Relaxed structures from a DFT study of these cases:
- methoxo(methyl)bis(methylcyclopentadienyl)hafnium adsorbed on amorphous Ta2O5 with 4.7 OH per nm²
- the reaction O-H* + Hf(MeCp)2Me(OMe) → O-Hf(MeCp)2(OMe)* + CH4 (Hf(MeCp)2Me(OMe) = methoxo(methyl)bis(methylcyclopentadienyl)hafnium) on amorphous Ta2O5 with 4.7 OH per nm²
- the reaction O-H* + Hf(MeCp)2Me(OMe) → O-Hf(MeCp)2Me* + MeOH (Hf(MeCp)2Me(OMe) = methoxo(methyl)bis(methylcyclopentadienyl)hafnium) on amorphous Ta2O5 with 4.7 OH per nm²

They can include metastable forms and reference structures, such as a clean host or a free molecule. Learned potentials proposed many of the starting structures, and made any amorphous part.

A slab (C14H32HfO67Ta24), relaxed in r2SCAN+rVV10 with the first 49 atoms held:
138
Lattice="11.1278 0 0 -0.443 11.4116 0 0 0 35" pbc="T T F"
H 3.724 9.519 6
H 2.882 7.387 6.176
O 2.842 9.295 6.318
O 2.924 6.495 6.567
H 0.595 9.244 6.573
H 1.854 0.684 7.546
O 0.745 9.534 7.479
H 6.773 5.905 7.679
O 9.882 7.999 7.74
O 7.698 6.181 7.752
O 4.599 10.292 7.785
O 2.536 0.328 8.125
O 4.84 5.154 8.054
Ta 2.679 9.712 8.248
Ta 3.183 6.081 8.387
O 7.596 0.341 8.471
O 9.711 10.951 8.577
H 5.228 4.592 8.747
O 1.61 5.16 8.701
O 10.525 2.332 8.774
O 10.202 5.142 8.752
Ta 9.133 6.652 8.841
O 3.209 7.957 8.753
Ta 5.841 0.005 9.033
O 1.934 2.64 8.963
Ta 10.502 9.309 9.037
O 4.866 1.625 9.154
Ta 9.224 1.087 9.33
Ta 0.372 3.85 9.551
O 7.918 2.576 9.663
O 1.227 9.526 9.707
Ta 3.028 1.444 9.814
O 8.508 8.423 9.819
O 3.427 10.754 9.916
O -0.254 7.551 10.128
O 3.652 5.792 10.381
O 8.093 5.994 10.474
O 5.946 4.169 10.618
O 5.814 10.594 10.649
Ta 7.89 4.029 10.814
O 9.86 3.814 10.904
O 9.649 0.663 11.041
O 5.704 8.032 10.97
O 10.435 9.963 11.014
O 1.763 1.004 11.234
O 3.557 2.826 11.165
O 1.224 3.877 11.188
Ta 7.494 7.897 11.373
O 2.809 8.551 11.393
Ta 4.327 4.61 11.555
Ta 0.804 8.422 11.552
Ta 4.373 9.517 11.599
Ta -0.201 11.402 12.212
O 1.229 6.791 12.459
O 7.692 9.414 12.464
O 3.768 11.193 12.521
O -0.034 2.024 12.566
O 7.987 3.489 12.567
Ta 1.951 2.716 12.719
O 10.163 8.084 12.681
O 0.987 9.973 12.728
O 5.368 5.486 12.909
Ta 10.003 3.56 12.984
O 2.907 4.594 12.959
O 9.944 5.404 13.023
O 7.667 6.818 13.004
O 4.835 9.004 13.342
O 3.581 2.281 13.67
O 9.719 11.105 13.694
O 1.641 0.864 13.778
O 0.78 3.907 13.862
Ta 1.704 5.79 14.049
Ta 3.49 0.378 14.092
Ta 9.62 7.019 14.067
Ta 8.201 10.172 14.148
O 6.743 11.363 14.231
O 3.056 7.132 14.268
Ta 6.483 5.924 14.353
O 9.321 3.108 14.695
O 0.113 6.683 14.916
O 8.642 8.498 14.963
O 2.926 10.053 15.003
Ta 4.02 8.505 15.099
O 8.328 5.721 15.185
O 6.355 4.27 15.279
O 5.624 7.196 15.323
O 4.844 0.802 15.475
O 2.195 5.247 15.85
Ta 8.107 3.819 15.991
Ta 6.567 0.377 16.052
O 5.483 9.703 16.065
O 8.04 10.77 16.163
O 7.422 2.043 16.283
H 10.985 1.868 16.407
H 2.609 5.908 16.426
H 6.147 9.102 16.425
H 10.674 4.307 16.479
O 3.343 7.912 16.836
H 1.262 2.851 16.864
H 8.391 10.254 16.893
O 9.845 4.239 16.967
H 10.674 6.704 17.107
H 1.224 1.13 17.231
C 0.607 2.034 17.182
H 8.169 7.545 17.438
H 2.905 8.444 17.501
H 5.708 3.956 17.559
O 7.735 4.236 17.929
O 6.408 0.136 17.965
C 10.618 6.598 18.18
H 9.099 1.349 18.34
C 6.41 3.917 18.392
H 5.589 10.762 18.367
C -0.011 2.288 18.518
C 8.247 7.589 18.527
H 1.442 5.648 18.636
H 6.404 2.912 18.817
H 8.21 8.64 18.838
H 7.365 7.1 18.949
C 9.835 1.853 18.953
C 0.49 6.016 18.986
C 9.516 6.947 18.992
Hf 9.73 4.398 19.149
H 6.117 4.642 19.148
C 0.601 2.934 19.612
H 1.587 3.374 19.603
C 9.691 2.178 20.32
C 0.029 6.047 20.331
C 9.87 6.624 20.33
C 10.852 2.87 20.728
H 7.465 5.402 20.688
H 7.422 3.646 20.779
C 8.093 4.507 20.76
H 8.836 1.957 20.937
H 0.57 5.707 21.2
H 9.253 6.787 21.198
H -0.081 3.253 21.718
H 8.579 4.545 21.742

A slab (C14H32HfO67Ta24), relaxed in r2SCAN+rVV10 with the first 49 atoms held:
138
Lattice="11.1278 0 0 -0.443 11.4116 0 0 0 35" pbc="T T F"
H 3.724 9.519 6
H 2.882 7.387 6.176
O 2.842 9.295 6.318
O 2.924 6.495 6.567
H 0.595 9.244 6.573
H 1.854 0.684 7.546
O 0.745 9.534 7.479
H 6.773 5.905 7.679
O 9.882 7.999 7.74
O 7.698 6.181 7.752
O 4.599 10.292 7.785
O 2.536 0.328 8.125
O 4.84 5.154 8.054
Ta 2.679 9.712 8.248
Ta 3.183 6.081 8.387
O 7.596 0.341 8.471
O 9.711 10.951 8.577
H 5.228 4.592 8.747
O 1.61 5.16 8.701
O 10.525 2.332 8.774
O 10.202 5.142 8.752
Ta 9.133 6.652 8.841
O 3.209 7.957 8.753
Ta 5.841 0.005 9.033
O 1.934 2.64 8.963
Ta 10.502 9.309 9.037
O 4.866 1.625 9.154
Ta 9.224 1.087 9.33
Ta 0.372 3.85 9.551
O 7.918 2.576 9.663
O 1.227 9.526 9.707
Ta 3.028 1.444 9.814
O 8.508 8.423 9.819
O 3.427 10.754 9.916
O -0.254 7.551 10.128
O 3.652 5.792 10.381
O 8.093 5.994 10.474
O 5.946 4.169 10.618
O 5.814 10.594 10.649
Ta 7.89 4.029 10.814
O 9.86 3.814 10.904
O 9.649 0.663 11.041
O 5.704 8.032 10.97
O 10.435 9.963 11.014
O 1.763 1.004 11.234
O 3.557 2.826 11.165
O 1.224 3.877 11.188
Ta 7.494 7.897 11.373
O 2.809 8.551 11.393
Ta 4.327 4.608 11.546
Ta 0.815 8.419 11.544
Ta 4.376 9.52 11.607
Ta -0.195 11.4 12.213
O 1.232 6.731 12.374
O 7.716 9.405 12.475
O 3.784 11.226 12.513
O -0.049 2.021 12.579
O 7.986 3.5 12.57
Ta 1.935 2.727 12.721
O 10.242 8.092 12.744
O 1.004 9.98 12.715
O 5.374 5.51 12.881
Ta 10.01 3.577 12.994
O 2.915 4.613 12.951
O 9.943 5.424 13.001
O 7.708 6.829 13.002
O 4.839 9.017 13.341
O 3.561 2.33 13.719
O 9.731 11.097 13.706
O 1.656 0.875 13.762
O 0.77 3.926 13.825
Ta 1.743 5.851 14.01
Ta 3.515 0.413 14.086
Ta 9.665 6.999 14.093
O 2.979 7.277 14.205
Ta 8.221 10.157 14.166
Ta 6.496 5.934 14.317
O 6.763 11.349 14.261
O 9.303 3.199 14.724
O 0.169 6.612 14.953
O 8.679 8.48 14.967
O 2.928 10.12 15.033
Ta 4.001 8.564 15.13
O 8.334 5.72 15.182
O 6.314 4.279 15.254
O 5.632 7.209 15.265
O 4.888 0.831 15.46
O 2.473 5.176 15.725
H 3.124 4.469 15.766
Ta 8.046 3.838 16.014
Ta 6.585 0.377 16.081
O 5.454 9.707 16.118
O 8.027 10.723 16.195
O 7.431 2.055 16.338
H 10.766 2.696 16.465
H 6.113 9.119 16.509
H 0.38 4.294 16.722
H 2.995 6.924 16.777
O 3.364 7.824 16.779
H 7.61 7.308 16.882
H 8.346 10.176 16.921
C 10.843 3.543 17.145
O 9.534 4.113 17.364
O 7.316 4.669 17.743
H 10.072 7.99 17.66
H 6.418 5.011 17.75
C 7.923 7.468 17.902
O 6.375 0.141 17.983
H 5.284 6.78 18.044
H 0.11 3.204 18.099
H 0.351 6.212 18.217
C 9.224 7.823 18.308
H 5.533 10.777 18.382
H 8.885 1.744 18.475
Hf 8.878 5.429 19.135
C 0.018 5.709 19.132
C 5.652 6.958 19.057
C 7.114 7.282 19.058
H 0.616 4.802 19.227
H 5.058 7.793 19.438
H 10.354 1.633 19.459
C 9.275 1.774 19.494
H 5.41 6.091 19.679
C 9.23 7.876 19.726
H 6.722 3.142 19.868
H 8.842 0.919 20.018
H 0.307 6.353 19.97
C 8.912 3.04 20.199
C 7.932 7.564 20.179
C 7.6 3.556 20.341
H 10.077 8.121 20.346
C 9.771 3.887 20.938
H 10.838 3.766 21.034
C 7.645 4.702 21.158
H 7.616 7.541 21.211
C 9.001 4.92 21.524
H 6.797 5.297 21.459
H 9.377 5.714 22.152

A slab (C14H32HfO67Ta24), relaxed in r2SCAN+rVV10 with the first 49 atoms held:
138
Lattice="11.1278 0 0 -0.443 11.4116 0 0 0 35" pbc="T T F"
H 3.724 9.519 6
H 2.882 7.387 6.176
O 2.842 9.295 6.318
O 2.924 6.495 6.567
H 0.595 9.244 6.573
H 1.854 0.684 7.546
O 0.745 9.534 7.479
H 6.773 5.905 7.679
O 9.882 7.999 7.74
O 7.698 6.181 7.752
O 4.599 10.292 7.785
O 2.536 0.328 8.125
O 4.84 5.154 8.054
Ta 2.679 9.712 8.248
Ta 3.183 6.081 8.387
O 7.596 0.341 8.471
O 9.711 10.951 8.577
H 5.228 4.592 8.747
O 1.61 5.16 8.701
O 10.525 2.332 8.774
O 10.202 5.142 8.752
Ta 9.133 6.652 8.841
O 3.209 7.957 8.753
Ta 5.841 0.005 9.033
O 1.934 2.64 8.963
Ta 10.502 9.309 9.037
O 4.866 1.625 9.154
Ta 9.224 1.087 9.33
Ta 0.372 3.85 9.551
O 7.918 2.576 9.663
O 1.227 9.526 9.707
Ta 3.028 1.444 9.814
O 8.508 8.423 9.819
O 3.427 10.754 9.916
O -0.254 7.551 10.128
O 3.652 5.792 10.381
O 8.093 5.994 10.474
O 5.946 4.169 10.618
O 5.814 10.594 10.649
Ta 7.89 4.029 10.814
O 9.86 3.814 10.904
O 9.649 0.663 11.041
O 5.704 8.032 10.97
O 10.435 9.963 11.014
O 1.763 1.004 11.234
O 3.557 2.826 11.165
O 1.224 3.877 11.188
Ta 7.494 7.897 11.373
O 2.809 8.551 11.393
Ta 0.811 8.419 11.547
Ta 4.325 4.614 11.554
Ta 4.377 9.518 11.612
Ta -0.209 11.4 12.216
O 1.232 6.759 12.411
O 7.704 9.405 12.457
O 3.791 11.208 12.527
O -0.041 2.025 12.566
O 8.01 3.505 12.588
Ta 1.955 2.718 12.713
O 10.212 8.094 12.723
O 0.987 9.977 12.726
O 2.91 4.613 12.94
O 5.362 5.526 12.891
Ta 10.04 3.585 12.976
O 9.963 5.426 12.987
O 7.693 6.812 12.992
O 4.841 8.986 13.347
O 3.579 2.313 13.68
O 9.683 11.103 13.68
O 1.648 0.871 13.758
O 0.791 3.917 13.844
Ta 1.732 5.829 14.036
Ta 3.5 0.403 14.094
Ta 9.644 7.006 14.077
Ta 8.18 10.147 14.172
O 6.634 11.245 14.228
Ta 6.479 5.961 14.33
O 3.004 7.197 14.294
O 9.407 3.164 14.754
O 0.137 6.64 14.93
O 8.609 8.459 14.938
H 0.451 9.718 15.015
O 2.951 10.076 14.964
O 8.327 5.675 15.149
Ta 4.034 8.536 15.137
O 6.267 4.308 15.278
O 5.661 7.258 15.276
O 4.822 0.822 15.497
O 2.388 5.2 15.786
Ta 8.012 3.777 15.86
H 10.37 0.879 15.975
Ta 6.534 0.316 16.054
H 2.178 4.326 16.127
C 0.303 9.707 16.097
O 8.024 10.797 16.124
O 7.375 2.029 16.206
O 5.357 9.751 16.238
H 10.424 9.347 16.303
H 1.011 8.99 16.514
C 0.146 0.801 16.558
C 0.524 11.063 16.679
O 3.393 7.88 16.836
H 3.059 6.968 16.863
H 8.546 10.553 16.935
H 5.711 9.311 17.02
C 0.726 1.853 17.309
H 0.324 2.852 17.403
C 2.046 0.004 17.53
O 8.531 4.237 17.61
H 8.334 8.459 17.722
H 2.414 10.752 17.797
C 1.904 1.365 17.912
O 6.515 0.127 17.989
H 9.066 1.753 18.267
H 8.717 3.586 18.305
O 9.347 10.148 18.318
H 7.153 0.593 18.539
H 2.577 1.919 18.549
C 8.631 8.978 18.641
Hf 0.001 0.068 18.951
H 9.24 8.288 19.232
H 7.728 9.225 19.212
C 9.543 1.664 19.251
H 2.004 8.678 19.303
H 0.364 8.041 19.356
H 9.939 2.639 19.556
C 1.132 8.546 19.945
H 8.784 1.37 19.984
H 2.422 11.167 20.236
C 0.651 9.853 20.492
C 1.406 11.049 20.579
H 1.416 7.87 20.757
H 9.69 9.428 21.149
C 10.504 10.131 21.061
C 1.042 0.647 21.152
H 1.331 1.672 21.327
C 10.915 0.07 21.463
H 10.078 0.581 21.912

A slab (C14H32HfO67Ta24), relaxed in r2SCAN+rVV10 with the first 49 atoms held:
138
Lattice="11.1278 0 0 -0.443 11.4116 0 0 0 35" pbc="T T F"
H 3.724 9.519 6
H 2.882 7.387 6.176
O 2.842 9.295 6.318
O 2.924 6.495 6.567
H 0.595 9.244 6.573
H 1.854 0.684 7.546
O 0.745 9.534 7.479
H 6.773 5.905 7.679
O 9.882 7.999 7.74
O 7.698 6.181 7.752
O 4.599 10.292 7.785
O 2.536 0.328 8.125
O 4.84 5.154 8.054
Ta 2.679 9.712 8.248
Ta 3.183 6.081 8.387
O 7.596 0.341 8.471
O 9.711 10.951 8.577
H 5.228 4.592 8.747
O 1.61 5.16 8.701
O 10.525 2.332 8.774
O 10.202 5.142 8.752
Ta 9.133 6.652 8.841
O 3.209 7.957 8.753
Ta 5.841 0.005 9.033
O 1.934 2.64 8.963
Ta 10.502 9.309 9.037
O 4.866 1.625 9.154
Ta 9.224 1.087 9.33
Ta 0.372 3.85 9.551
O 7.918 2.576 9.663
O 1.227 9.526 9.707
Ta 3.028 1.444 9.814
O 8.508 8.423 9.819
O 3.427 10.754 9.916
O -0.254 7.551 10.128
O 3.652 5.792 10.381
O 8.093 5.994 10.474
O 5.946 4.169 10.618
O 5.814 10.594 10.649
Ta 7.89 4.029 10.814
O 9.86 3.814 10.904
O 9.649 0.663 11.041
O 5.704 8.032 10.97
O 10.435 9.963 11.014
O 1.763 1.004 11.234
O 3.557 2.826 11.165
O 1.224 3.877 11.188
Ta 7.494 7.897 11.373
O 2.809 8.551 11.393
Ta 4.321 4.604 11.546
Ta 0.82 8.414 11.563
Ta 4.32 9.599 11.621
Ta -0.198 11.393 12.214
O 1.364 6.79 12.493
O 7.706 9.401 12.487
O -0.053 2.022 12.559
O 7.99 3.551 12.593
Ta 1.943 2.708 12.708
O 1.015 9.966 12.711
O 3.72 11.148 12.7
O 10.287 8.054 12.763
O 2.904 4.631 12.9
O 5.408 5.405 12.925
Ta 10.027 3.588 12.966
O 9.975 5.428 12.984
O 7.719 6.827 13.038
O 4.846 8.867 13.28
O 1.659 0.875 13.693
O 9.78 10.996 13.687
O 3.527 2.373 13.827
O 0.774 3.927 13.794
Ta 1.789 5.834 14.1
Ta 9.685 6.988 14.126
O 7.517 0.269 14.177
Ta 8.207 10.143 14.177
Ta 3.472 0.473 14.324
Ta 6.572 5.813 14.324
O 9.373 3.128 14.733
O 2.922 7.287 14.691
O 0.179 6.507 14.997
O 8.785 8.481 15.019
Ta 4.253 8.532 15.076
O 3.227 10.083 15.094
O 8.408 5.645 15.175
H 3.174 4.013 15.281
O 6.423 4.172 15.343
O 5.669 7.02 15.31
O 6.244 9.614 15.313
O 5.1 0.888 15.387
H 0.618 10.751 15.379
O 2.676 4.809 15.513
H 0.606 3.4 15.778
Ta 6.797 0.39 15.97
Ta 8.158 3.758 16.009
H 6.577 9.081 16.047
O 8.348 10.912 16.16
O 2.337 0.711 16.321
C 0.981 10.992 16.378
H 10.261 1.306 16.592
O 7.514 2.035 16.564
H 4.625 3.052 16.806
C 0.319 3.184 16.793
H 1.495 10.132 16.807
H 8.525 10.284 16.867
H 0.112 11.231 16.99
O 4.385 8.598 17.068
C 10.685 2.07 17.227
H 3.376 5.527 17.44
H 4.702 7.794 17.491
H 5.384 10.064 17.615
O 5.926 10.88 17.595
O 8.583 4.434 17.711
C 4.249 2.845 17.799
C 0.655 3.952 17.925
H 1.21 4.874 17.903
H 4.773 0.694 18.099
Hf 1.977 1.87 18.059
H 9.412 4.317 18.2
C 4.353 1.606 18.484
C 3.578 5.263 18.479
C 10.547 2.135 18.634
C 3.64 3.784 18.669
H 4.551 5.682 18.761
H 9.553 0.277 19.023
C 0.118 3.295 19.067
H 2.832 5.727 19.127
H 0.131 11.026 19.149
H 1.874 10.833 19.339
C 1.491 0.14 19.42
C 9.672 1.266 19.466
H 8.673 1.709 19.525
C 3.782 1.766 19.762
C 3.311 3.094 19.862
H 0.204 3.624 20.093
H 1.406 0.407 20.477
H 3.702 1.004 20.518
H 10.055 1.146 20.479
H 2.827 3.536 20.722

A slab (C14H32HfO67Ta24), relaxed in r2SCAN+rVV10 with the first 49 atoms held:
138
Lattice="11.1278 0 0 -0.443 11.4116 0 0 0 35" pbc="T T F"
H 3.724 9.519 6
H 2.882 7.387 6.176
O 2.842 9.295 6.318
O 2.924 6.495 6.567
H 0.595 9.244 6.573
H 1.854 0.684 7.546
O 0.745 9.534 7.479
H 6.773 5.905 7.679
O 9.882 7.999 7.74
O 7.698 6.181 7.752
O 4.599 10.292 7.785
O 2.536 0.328 8.125
O 4.84 5.154 8.054
Ta 2.679 9.712 8.248
Ta 3.183 6.081 8.387
O 7.596 0.341 8.471
O 9.711 10.951 8.577
H 5.228 4.592 8.747
O 1.61 5.16 8.701
O 10.525 2.332 8.774
O 10.202 5.142 8.752
Ta 9.133 6.652 8.841
O 3.209 7.957 8.753
Ta 5.841 0.005 9.033
O 1.934 2.64 8.963
Ta 10.502 9.309 9.037
O 4.866 1.625 9.154
Ta 9.224 1.087 9.33
Ta 0.372 3.85 9.551
O 7.918 2.576 9.663
O 1.227 9.526 9.707
Ta 3.028 1.444 9.814
O 8.508 8.423 9.819
O 3.427 10.754 9.916
O -0.254 7.551 10.128
O 3.652 5.792 10.381
O 8.093 5.994 10.474
O 5.946 4.169 10.618
O 5.814 10.594 10.649
Ta 7.89 4.029 10.814
O 9.86 3.814 10.904
O 9.649 0.663 11.041
O 5.704 8.032 10.97
O 10.435 9.963 11.014
O 1.763 1.004 11.234
O 3.557 2.826 11.165
O 1.224 3.877 11.188
Ta 7.494 7.897 11.373
O 2.809 8.551 11.393
Ta 0.807 8.431 11.543
Ta 4.327 4.609 11.55
Ta 4.376 9.514 11.607
Ta -0.212 11.406 12.22
O 1.217 6.761 12.401
O 7.697 9.41 12.47
O 3.767 11.199 12.515
O -0.04 2.031 12.559
O 8.008 3.515 12.589
Ta 1.954 2.715 12.716
O 10.196 8.098 12.705
O 0.99 9.984 12.724
O 5.374 5.492 12.897
Ta 10.041 3.592 12.978
O 2.921 4.592 12.951
O 9.966 5.431 12.99
O 7.687 6.826 12.996
O 4.831 8.997 13.34
O 3.573 2.277 13.676
O 9.693 11.107 13.694
O 1.621 0.871 13.772
O 0.798 3.924 13.843
Ta 1.741 5.838 14.004
Ta 3.468 0.368 14.083
Ta 9.651 7.018 14.078
O 3.079 7.144 14.195
Ta 8.189 10.152 14.165
Ta 6.482 5.95 14.334
O 6.692 11.299 14.255
O 9.42 3.156 14.749
O 0.151 6.67 14.909
O 8.654 8.484 14.969
O 2.881 10.049 14.989
O 8.336 5.688 15.135
Ta 3.994 8.529 15.12
O 6.285 4.337 15.345
O 5.657 7.242 15.286
O 4.795 0.771 15.485
O 2.335 5.313 15.823
Ta 8.054 3.78 15.881
Ta 6.516 0.345 16.07
O 5.389 9.686 16.14
O 7.314 2.043 16.22
O 7.978 10.731 16.182
H 1.86 4.667 16.352
H 6.045 9.106 16.549
H 2.911 6.878 16.677
O 3.306 7.775 16.746
H 8.339 10.242 16.926
H 4.728 5.378 17.197
H 7.355 6.995 17.286
O 8.699 4.179 17.545
O 6.383 0.15 17.984
H 5.682 3.057 18.163
C 4.587 5.001 18.198
H 4.983 7.941 18.171
C 7.136 7.338 18.29
H 9.706 6.375 18.407
H 5.71 10.751 18.447
H 8.359 4.388 18.505
C 5.08 3.774 18.705
C 5.896 7.868 18.747
H 3.302 6.555 19.148
C 3.822 5.612 19.227
H 10.136 7.877 19.223
C 9.506 6.986 19.288
C 8.067 7.374 19.361
H 7.647 2.442 19.708
O 7.819 4.511 19.833
Hf 6.185 5.693 19.935
C 4.647 3.624 20.042
C 6.05 8.186 20.113
H 9.814 6.422 20.169
H 5.507 1.703 20.434
C 8.057 3.215 20.366
C 3.878 4.775 20.363
H 9.136 3.062 20.454
C 7.382 7.871 20.491
H 5.281 8.571 20.767
C 4.838 2.421 20.907
H 3.878 1.924 21.066
H 3.407 4.964 21.316
H 7.607 3.119 21.356
H 7.804 7.995 21.477
H 5.236 2.672 21.892
C 6.091 5.68 22.177
H 5.78 4.712 22.581
H 7.086 5.901 22.58
H 5.411 6.429 22.596

A slab (C14H32HfO67Ta24), relaxed in r2SCAN+rVV10 with the first 49 atoms held:
138
Lattice="11.1278 0 0 -0.443 11.4116 0 0 0 35" pbc="T T F"
H 3.724 9.519 6
H 2.882 7.387 6.176
O 2.842 9.295 6.318
O 2.924 6.495 6.567
H 0.595 9.244 6.573
H 1.854 0.684 7.546
O 0.745 9.534 7.479
H 6.773 5.905 7.679
O 9.882 7.999 7.74
O 7.698 6.181 7.752
O 4.599 10.292 7.785
O 2.536 0.328 8.125
O 4.84 5.154 8.054
Ta 2.679 9.712 8.248
Ta 3.183 6.081 8.387
O 7.596 0.341 8.471
O 9.711 10.951 8.577
H 5.228 4.592 8.747
O 1.61 5.16 8.701
O 10.525 2.332 8.774
O 10.202 5.142 8.752
Ta 9.133 6.652 8.841
O 3.209 7.957 8.753
Ta 5.841 0.005 9.033
O 1.934 2.64 8.963
Ta 10.502 9.309 9.037
O 4.866 1.625 9.154
Ta 9.224 1.087 9.33
Ta 0.372 3.85 9.551
O 7.918 2.576 9.663
O 1.227 9.526 9.707
Ta 3.028 1.444 9.814
O 8.508 8.423 9.819
O 3.427 10.754 9.916
O -0.254 7.551 10.128
O 3.652 5.792 10.381
O 8.093 5.994 10.474
O 5.946 4.169 10.618
O 5.814 10.594 10.649
Ta 7.89 4.029 10.814
O 9.86 3.814 10.904
O 9.649 0.663 11.041
O 5.704 8.032 10.97
O 10.435 9.963 11.014
O 1.763 1.004 11.234
O 3.557 2.826 11.165
O 1.224 3.877 11.188
Ta 7.494 7.897 11.373
O 2.809 8.551 11.393
Ta 4.33 4.61 11.548
Ta 0.816 8.42 11.544
Ta 4.377 9.52 11.607
Ta -0.197 11.4 12.214
O 1.227 6.728 12.37
O 7.719 9.404 12.474
O 3.78 11.226 12.512
O -0.05 2.021 12.575
O 7.987 3.498 12.568
Ta 1.935 2.725 12.718
O 1.006 9.982 12.714
O 10.243 8.095 12.751
O 5.375 5.519 12.88
Ta 10.011 3.576 12.992
O 2.916 4.61 12.95
O 9.94 5.425 13.006
O 7.71 6.83 13.004
O 4.838 9.019 13.341
O 3.559 2.327 13.718
O 9.729 11.096 13.706
O 1.651 0.874 13.762
O 0.771 3.926 13.824
Ta 1.745 5.851 14.004
Ta 3.508 0.409 14.084
Ta 9.667 6.999 14.097
O 2.983 7.275 14.189
Ta 8.221 10.151 14.167
Ta 6.497 5.94 14.321
O 6.755 11.332 14.259
O 9.303 3.188 14.718
O 0.173 6.611 14.95
O 8.671 8.476 14.975
O 2.922 10.118 15.034
Ta 3.994 8.561 15.128
O 6.313 4.274 15.234
O 8.335 5.717 15.191
O 5.629 7.215 15.268
O 4.878 0.825 15.459
O 2.482 5.185 15.722
H 3.112 4.459 15.76
Ta 8.043 3.833 16.006
Ta 6.577 0.373 16.077
O 5.443 9.703 16.127
O 8.023 10.727 16.194
O 7.42 2.047 16.318
H 10.878 2.946 16.299
H 6.117 9.108 16.478
H 3 6.899 16.749
H 0.329 4.539 16.827
O 3.341 7.81 16.764
H 8.37 10.216 16.932
C 10.868 3.669 17.111
H 8.014 7.297 17.081
O 9.506 4.07 17.392
O 7.271 4.602 17.729
H 6.35 4.871 17.762
H 5.481 6.741 17.776
O 6.371 0.156 17.984
H 0.165 3.219 18.002
C 8.145 7.33 18.154
H 9.194 1.516 18.431
H 10.326 7.698 18.366
H 5.521 10.8 18.39
H 0.388 5.764 18.829
C 5.666 6.937 18.834
C 9.365 7.532 18.828
C 7.123 7.107 19.12
H 5.106 7.849 19.059
H 6.744 2.588 19.334
Hf 8.737 5.118 19.309
H 5.209 6.141 19.428
C 9.472 1.562 19.486
H 10.556 1.656 19.558
C -0.12 5.201 19.618
H 0.383 4.235 19.695
H 9.192 0.604 19.934
C 7.424 3.046 20.038
C 8.781 2.683 20.189
C 9.111 7.432 20.219
C 7.732 7.189 20.392
H 0.085 5.724 20.559
C 7.14 4.123 20.904
H 6.183 4.61 21.022
H 9.842 7.536 21.005
C 9.329 3.529 21.188
H 7.22 7.081 21.337
H 10.347 3.5 21.541
C 8.327 4.417 21.631
H 8.443 5.169 22.395

A slab (H12O66Ta24), relaxed in r2SCAN+rVV10 with the first 49 atoms held:
102
Lattice="11.1278 0 0 -0.443 11.4116 0 0 0 35" pbc="T T F"
H 3.724 9.519 6
H 2.882 7.387 6.176
O 2.842 9.295 6.318
O 2.924 6.495 6.567
H 0.595 9.244 6.573
H 1.854 0.684 7.546
O 0.745 9.534 7.479
H 6.773 5.905 7.679
O 9.882 7.999 7.74
O 7.698 6.181 7.752
O 4.599 10.292 7.785
O 2.536 0.328 8.125
O 4.84 5.154 8.054
Ta 2.679 9.712 8.248
Ta 3.183 6.081 8.387
O 7.596 0.341 8.471
O 9.711 10.951 8.577
H 5.228 4.592 8.747
O 1.61 5.16 8.701
O 10.525 2.332 8.774
O 10.202 5.142 8.752
Ta 9.133 6.652 8.841
O 3.209 7.957 8.753
Ta 5.841 0.005 9.033
O 1.934 2.64 8.963
Ta 10.502 9.309 9.037
O 4.866 1.625 9.154
Ta 9.224 1.087 9.33
Ta 0.372 3.85 9.551
O 7.918 2.576 9.663
O 1.227 9.526 9.707
Ta 3.028 1.444 9.814
O 8.508 8.423 9.819
O 3.427 10.754 9.916
O -0.254 7.551 10.128
O 3.652 5.792 10.381
O 8.093 5.994 10.474
O 5.946 4.169 10.618
O 5.814 10.594 10.649
Ta 7.89 4.029 10.814
O 9.86 3.814 10.904
O 9.649 0.663 11.041
O 5.704 8.032 10.97
O 10.435 9.963 11.014
O 1.763 1.004 11.234
O 3.557 2.826 11.165
O 1.224 3.877 11.188
Ta 7.494 7.897 11.373
O 2.809 8.551 11.393
Ta 4.321 4.613 11.557
Ta 0.808 8.414 11.559
Ta 4.372 9.521 11.598
Ta -0.209 11.4 12.215
O 1.235 6.79 12.464
O 7.699 9.41 12.464
O 3.754 11.195 12.508
O -0.042 2.028 12.556
O 8.007 3.504 12.584
Ta 1.959 2.708 12.713
O 10.186 8.094 12.712
O 0.991 9.98 12.724
O 5.371 5.51 12.89
Ta 10.034 3.585 12.967
O 2.914 4.589 12.956
O 9.968 5.424 12.999
O 7.688 6.818 12.999
O 4.852 9.024 13.341
O 3.576 2.266 13.665
O 9.697 11.108 13.69
O 1.619 0.868 13.77
O 0.785 3.906 13.844
Ta 3.46 0.358 14.081
Ta 1.695 5.774 14.068
Ta 9.634 7.018 14.083
O 3.038 7.16 14.24
Ta 8.189 10.162 14.157
O 6.697 11.31 14.245
Ta 6.484 5.943 14.331
O 9.384 3.163 14.742
O 0.116 6.658 14.94
O 8.638 8.489 14.967
O 2.886 10.044 14.984
Ta 3.992 8.505 15.073
O 8.329 5.676 15.159
O 6.282 4.29 15.278
O 5.653 7.24 15.27
O 4.801 0.768 15.475
O 2.302 5.261 15.802
Ta 8.021 3.754 15.877
Ta 6.509 0.333 16.067
O 5.427 9.687 16.116
O 7.999 10.771 16.166
O 7.341 2.032 16.253
H 2.711 5.878 16.426
H 6.12 9.082 16.408
O 3.37 7.842 16.802
H 8.428 10.371 16.925
O 8.582 4.209 17.617
H 3.458 8.275 17.652
H 9.176 4.922 17.862
O 6.36 0.149 17.972
H 5.582 10.808 18.461
